Relaxed crystal structures

Zn4SnO5 (R-3m), relaxed in r2SCAN+rVV10:
{"group": "R-3m", "cell": {"a": 3.101, "c": 42.529}, "sites": [["Zn", "6c", 0, 0, 0.1371], ["Zn", "6c", 0, 0, 0.2624], ["Sn", "3a", 0, 0, 0], ["O", "3b", 0, 0, 0.5], ["O", "6c", 0, 0, 0.0505], ["O", "6c", 0, 0, 0.2187]]}

Zn4SnO5 (Pmn21), relaxed in r2SCAN+rVV10:
{"group": "Pmn2_1", "cell": {"a": 3.292, "b": 15.666, "c": 5.135}, "sites": [["Zn", "2a", 0, 0.0315, -0.0004], ["O", "2a", 0, 0.0252, 0.3836], ["Zn", "2a", 0, 0.1449, 0.5], ["O", "2a", 0, 0.1519, 0.8844], ["Zn", "2a", 0, 0.7916, 0.5016], ["O", "2a", 0, 0.7999, 0.8835], ["Zn", "2a", 0, 0.6785, -0.0177], ["O", "2a", 0, 0.6699, 0.3742], ["Sn", "2a", 0, 0.415, 0.9807], ["O", "2a", 0, 0.3669, 0.3478]]}

Zn4SnO5 (Pca21), relaxed in r2SCAN+rVV10:
{"group": "Pca2_1", "cell": {"a": 5.582, "b": 18.4, "c": 5.187}, "sites": [["Zn", "4a", 0.0826, 0.0446, 0.0045], ["O", "4a", 0.0838, 0.0432, 0.3846], ["Zn", "4a", 0.5824, 0.1307, 0.0053], ["O", "4a", 0.5841, 0.1326, 0.3853], ["Zn", "4a", 0.0798, 0.2212, 0.0036], ["O", "4a", 0.0871, 0.2174, 0.3832], ["Zn", "4a", 0.5672, 0.3065, 0], ["O", "4a", 0.5941, 0.3093, 0.3829], ["Sn", "4a", 0.0381, 0.4161, 0.9792], ["O", "4a", 0.1267, 0.3829, 0.3481]]}

Zn4SnO5 (Pca21), relaxed in r2SCAN+rVV10:
{"group": "Pca2_1", "cell": {"a": 5.525, "b": 36.569, "c": 5.228}, "sites": [["Zn", "4a", 0.0824, 0.0222, 0.0089], ["O", "4a", 0.0817, 0.0221, 0.3858], ["Zn", "4a", 0.5824, 0.0663, 0.009], ["O", "4a", 0.5817, 0.0664, 0.3859], ["Zn", "4a", 0.0823, 0.1107, 0.0089], ["O", "4a", 0.0819, 0.1106, 0.3858], ["Zn", "4a", 0.5822, 0.1547, 0.0092], ["O", "4a", 0.5818, 0.155, 0.3861], ["Zn", "4a", 0.0817, 0.1994, 0.0088], ["O", "4a", 0.0825, 0.1989, 0.3857], ["Zn", "4a", 0.5814, 0.2429, 0.01], ["O", "4a", 0.5829, 0.2438, 0.3869], ["Zn", "4a", 0.0782, 0.2886, 0.008], ["O", "4a", 0.0866, 0.2865, 0.3844], ["Zn", "4a", 0.5653, 0.3314, 0.005], ["O", "4a", 0.5943, 0.3331, 0.3843], ["Sn", "4a", 0.0378, 0.3867, 0.9833], ["O", "4a", 0.1283, 0.3694, 0.3467], ["Sn", "4a", 0.4954, 0.4684, 0.9698], ["O", "4a", 0.2502, 0.5016, 0.2192]]}

Zn4SnO5 (Pm), relaxed in r2SCAN+rVV10:
{"group": "Pm", "cell": {"a": 5.54, "b": 3.201, "c": 42.111, "beta": 89.98}, "sites": [["Sn", "1a", 0, 0, 0], ["Zn", "1b", 0.5, 0.5, 0], ["O", "1a", 0.3235, 0, 0.0237], ["O", "1b", 0.847, 0.5, 0.0255], ["Zn", "1a", 0.333, 0, 0.0699], ["Zn", "1b", 0.8357, 0.5, 0.0723], ["O", "1a", 0.665, 0, 0.0865], ["O", "1b", 0.1706, 0.5, 0.0869], ["Zn", "1a", 0.6658, 0, 0.1333], ["Zn", "1b", 0.169, 0.5, 0.1333], ["O", "1a", 0.3339, 0, 0.1492], ["O", "1b", 0.8339, 0.5, 0.1488], ["Zn", "1a", 0.3336, 0, 0.1957], ["Zn", "1b", 0.8334, 0.5, 0.1953], ["O", "1a", 0.6674, 0, 0.2112], ["O", "1b", 0.1664, 0.5, 0.2113], ["Sn", "1a", 0.6666, 0, 0.2657], ["Sn", "1b", 0.1661, 0.5, 0.2656], ["O", "1a", 0.665, 0, 0.3202], ["O", "1b", 0.1649, 0.5, 0.32], ["Zn", "1a", 0.331, 0, 0.3357], ["Zn", "1b", 0.8319, 0.5, 0.3358], ["O", "1a", 0.33, 0, 0.3822], ["O", "1b", 0.8323, 0.5, 0.3824], ["Zn", "1a", 0.6635, 0, 0.3976], ["Zn", "1b", 0.1658, 0.5, 0.3983], ["O", "1a", 0.6622, 0, 0.4442], ["O", "1b", 0.1662, 0.5, 0.4449], ["Zn", "1a", 0.3312, 0, 0.4614], ["Zn", "1b", 0.8304, 0.5, 0.4589], ["O", "1a", 0.3404, 0, 0.5076], ["O", "1b", 0.8164, 0.5, 0.5056], ["Sn", "1a", 0.664, 0, 0.5312], ["Zn", "1b", 0.164, 0.5, 0.5312], ["O", "1a", 0.9876, 0, 0.5547], ["O", "1b", 0.5117, 0.5, 0.5567], ["Zn", "1a", -0.0028, 0, 0.6008], ["Zn", "1b", 0.4981, 0.5, 0.6034], ["O", "1a", 0.6663, 0, 0.6181], ["O", "1b", 0.1622, 0.5, 0.6173], ["Zn", "1a", 0.6653, 0, 0.6647], ["Zn", "1b", 0.1628, 0.5, 0.6639], ["O", "1a", -0.0012, 0, 0.6801], ["O", "1b", 0.4962, 0.5, 0.6799], ["Zn", "1a", -0.0016, 0, 0.7266], ["Zn", "1b", 0.4969, 0.5, 0.7264], ["O", "1a", 0.6641, 0, 0.742], ["O", "1b", 0.1642, 0.5, 0.7424], ["Sn", "1a", 0.6644, 0, 0.7965], ["Sn", "1b", 0.1646, 0.5, 0.7968], ["O", "1a", 0.6649, 0, 0.8506], ["O", "1b", 0.165, 0.5, 0.8514], ["Zn", "1a", 0.333, 0, 0.8668], ["Zn", "1b", 0.8298, 0.5, 0.8667], ["O", "1a", 0.3344, 0, 0.9135], ["O", "1b", 0.8284, 0.5, 0.9131], ["Zn", "1a", 0.6662, 0, 0.9302], ["Zn", "1b", 0.1634, 0.5, 0.9277], ["O", "1a", 0.6764, 0, 0.9763], ["O", "1b", 0.1528, 0.5, 0.9744]]}

Zn4SnO5 (P21), relaxed in r2SCAN+rVV10:
{"group": "P2_1", "cell": {"a": 11.631, "b": 5.169, "c": 14.052, "beta": 97.24}, "sites": [["Sn", "2a", 0.2544, 0.9847, 0.9358], ["O", "2a", 0.3141, 0.3538, 0.9242], ["Sn", "2a", 0.9694, 0.9815, 0.2236], ["O", "2a", 0.9617, 0.3534, 0.2714], ["Sn", "2a", 0.7753, 0.98, 0.8404], ["O", "2a", 0.7283, 0.3524, 0.8063], ["Zn", "2a", 0.5686, -0.0072, 0.9811], ["O", "2a", 0.5824, 0.3769, 0.9843], ["Zn", "2a", 0.4093, -0.0096, 0.1504], ["O", "2a", 0.4035, 0.3762, 0.1485], ["Zn", "2a", 0.6853, -0.0052, 0.202], ["O", "2a", 0.6863, 0.3804, 0.1997], ["Zn", "2a", 0.2434, -0.0087, 0.3153], ["O", "2a", 0.2401, 0.3771, 0.3101], ["Zn", "2a", 0.5193, 0.0011, 0.3723], ["O", "2a", 0.5181, 0.3824, 0.3683], ["Zn", "2a", 0.7972, 0.0014, 0.4229], ["O", "2a", 0.7957, 0.3821, 0.4279], ["Zn", "2a", 0.073, -0.002, 0.4794], ["O", "2a", 0.0755, 0.3789, 0.4842], ["Zn", "2a", 0.3533, 0.0033, 0.5386], ["O", "2a", 0.3498, 0.3844, 0.5356], ["Zn", "2a", 0.6308, 0.0005, 0.5953], ["O", "2a", 0.6283, 0.3811, 0.59], ["Zn", "2a", 0.9083, -0.009, 0.6464], ["O", "2a", 0.9103, 0.3769, 0.652], ["Zn", "2a", 0.1842, -0.0075, 0.7023], ["O", "2a", 0.1801, 0.3783, 0.707], ["Zn", "2a", 0.4635, 0.001, 0.7617], ["O", "2a", 0.4603, 0.3811, 0.7566]]}

Zn4SnO5 (Pca21), relaxed in r2SCAN+rVV10:
{"group": "Pca2_1", "cell": {"a": 5.641, "b": 18.769, "c": 5.124}, "sites": [["Zn", "4a", 0.0867, 0.043, 0.0042], ["O", "4a", 0.0812, 0.0432, 0.3893], ["Zn", "4a", 0.5895, 0.1289, 0.004], ["O", "4a", 0.5788, 0.1293, 0.3885], ["Zn", "4a", 0.0942, 0.2152, 0.0008], ["O", "4a", 0.074, 0.2154, 0.3851], ["Zn", "4a", 0.5916, 0.301, -0.0096], ["O", "4a", 0.557, 0.3012, 0.3774], ["Sn", "4a", 0.5281, 0.4151, 0.464], ["O", "4a", 0.6102, 0.3985, 0.8577]]}

Zn4SnO5 (Pbca), relaxed in r2SCAN+rVV10:
{"group": "Pbca", "cell": {"a": 36.762, "b": 5.578, "c": 5.193}, "sites": [["Zn", "8c", 0.2277, 0.0825, 0.2799], ["O", "8c", 0.2284, 0.0838, 0.6596], ["Zn", "8c", 0.1846, 0.5823, 0.2806], ["O", "8c", 0.1837, 0.5841, 0.6603], ["Zn", "8c", 0.1393, 0.0797, 0.279], ["O", "8c", 0.1412, 0.0872, 0.6582], ["Zn", "8c", 0.0966, 0.5669, 0.2755], ["O", "8c", 0.0953, 0.5942, 0.658], ["Sn", "8c", 0.0418, 0.0374, 0.2551], ["O", "8c", 0.0582, 0.127, 0.6244]]}

Zn4SnO5 (Iba2), relaxed in r2SCAN+rVV10:
{"group": "Iba2", "cell": {"a": 5.59, "b": 37.05, "c": 5.186}, "sites": [["Zn", "8c", 0.8328, 0.2278, 0.0045], ["O", "8c", 0.834, 0.2286, 0.3847], ["Zn", "8c", 0.3327, 0.1852, 0.0052], ["O", "8c", 0.3342, 0.1842, 0.3854], ["Zn", "8c", 0.8302, 0.1402, 0.0035], ["O", "8c", 0.8371, 0.1422, 0.3832], ["Zn", "8c", 0.3178, 0.0979, -0.0004], ["O", "8c", 0.3439, 0.0965, 0.3828], ["Sn", "8c", 0.7886, 0.0436, 0.9781], ["O", "8c", 0.8751, 0.06, 0.348]]}
